Relaxed crystal structures

CsRbTeF6 (P3), relaxed in r2SCAN0:
{"group": "P3", "cell": {"a": 6.666, "c": 4.345}, "sites": [["Cs", "1a", 0, 0, 0], ["Rb", "1b", "1/3", "2/3", 0.3786], ["Te", "1c", "2/3", "1/3", 0.7565], ["F", "3d", 0.0199, 0.4433, 0.8742], ["F", "3d", 0.4176, 0.2547, 0.4655]]}

CsBF4 (Pnma), relaxed in r2SCAN0:
{"group": "Pnma", "cell": {"a": 9.695, "b": 5.702, "c": 7.634}, "sites": [["Cs", "4c", 0.1962, 0.25, 0.1563], ["B", "4c", 0.0413, 0.25, 0.7043], ["F", "4c", 0.1247, 0.25, 0.5569], ["F", "4c", 0.9027, 0.25, 0.6584], ["F", "8d", 0.0695, 0.051, 0.8052]]}

CsBe2F5 (P4132), relaxed in r2SCAN0:
{"group": "P4_132", "cell": {"a": 7.861}, "sites": [["Cs", "4a", 0.375, 0.375, 0.375], ["Be", "8c", 0.105, 0.105, 0.105], ["F", "8c", -0.0032, -0.0032, -0.0032], ["F", "12d", 0.125, 0.0419, 0.2919]]}

CsB2F7 (C2), relaxed in r2SCAN:
{"group": "I2", "cell": {"a": 7.051, "b": 7.759, "c": 6.905, "beta": 98.8}, "sites": [["Cs", "2a", 0, 0.415, 0], ["F", "2a", 0, 0, 0], ["B", "4c", 0.2026, 0.918, 0.99], ["F", "4c", 0.3237, 0.0415, 1.0765], ["F", "4c", 0.2073, 0.7687, 0.0958], ["F", "4c", 0.208, 0.8937, 0.7958]]}

CsB2F7 (P1), relaxed in r2SCAN0:
{"group": "P1", "cell": {"a": 5.126, "b": 5.322, "c": 6.664, "alpha": 107.35, "beta": 103.88, "gamma": 91.14}, "sites": [["Cs", "1a", 0, 0, 0], ["B", "1a", 0.4908, 0.4144, 0.7394], ["B", "1a", 0.5026, 0.5487, 0.3661], ["F", "1a", 0.2755, 0.62, 0.2526], ["F", "1a", 0.3544, 0.2069, 0.7585], ["F", "1a", 0.3893, 0.3942, 0.499], ["F", "1a", 0.43, 0.655, 0.8519], ["F", "1a", 0.6217, 0.363, 0.2388], ["F", "1a", 0.6734, 0.7514, 0.5132], ["F", "1a", 0.7623, 0.3993, 0.7759]]}

CsLiSiF6 (P3m1), relaxed in r2SCAN0:
{"group": "P3m1", "cell": {"a": 6.195, "c": 4.947}, "sites": [["Si", "1a", 0, 0, 0], ["Li", "1a", 0, 0, 0.4966], ["Cs", "1b", "1/3", "2/3", 0.7011], ["F", "3d", 0.1261, 0.8739, 0.2011], ["F", "3d", 0.8749, 0.1251, 0.794]]}

CsB2F7 (P-1), relaxed in r2SCAN0:
{"group": "P-1", "cell": {"a": 7.95, "b": 6.614, "c": 7.059, "alpha": 86.19, "beta": 111.45, "gamma": 88.02}, "sites": [["Cs", "2i", 0.7235, 0.7714, -0.138], ["B", "2i", 0.2407, 0.7211, 0.8123], ["B", "2i", 0.1747, 0.7583, 0.4027], ["F", "2i", 0.047, 0.8807, 0.2533], ["F", "2i", 0.1264, 0.6818, 0.9116], ["F", "2i", 0.1181, 0.773, 0.5894], ["F", "2i", 0.3357, 0.8878, 0.8722], ["F", "2i", 0.1706, 0.5603, 0.3671], ["F", "2i", 0.3427, 0.8309, 0.4597], ["F", "2i", 0.3479, 0.556, 0.8135]]}

CsB2F7 (P21/m), relaxed in r2SCAN0:
{"group": "P2_1/m", "cell": {"a": 6.977, "b": 6.7, "c": 7.935, "beta": 111.91}, "sites": [["Cs", "2e", 0.1178, 0.25, 0.2628], ["B", "2e", 0.1894, 0.25, 0.753], ["B", "2e", 0.6103, 0.25, 0.84], ["F", "2e", 0.0738, 0.25, 0.8578], ["F", "2e", 0.4125, 0.25, 0.8853], ["F", "2e", 0.5461, 0.25, 0.6567], ["F", "4f", 0.1657, 0.0805, 0.6527], ["F", "4f", 0.2892, 0.5811, 0.0804]]}

CsB2F7 (Pc), relaxed in r2SCAN0:
{"group": "Pc", "cell": {"a": 5.343, "b": 5.042, "c": 13.039, "beta": 107.93}, "sites": [["Cs", "2a", 0, 0.1587, 0], ["B", "2a", 0.413, 0.4188, 0.3743], ["B", "2a", 0.541, 0.531, 0.1876], ["F", "2a", 0.6099, 0.3419, 0.1274], ["F", "2a", 0.1995, 0.291, 0.3847], ["F", "2a", 0.4118, 0.3622, 0.2595], ["F", "2a", 0.646, 0.3194, 0.4387], ["F", "2a", 0.3408, 0.6871, 0.1294], ["F", "2a", 0.7438, 0.661, 0.2561], ["F", "2a", 0.3985, 0.6873, 0.3823]]}
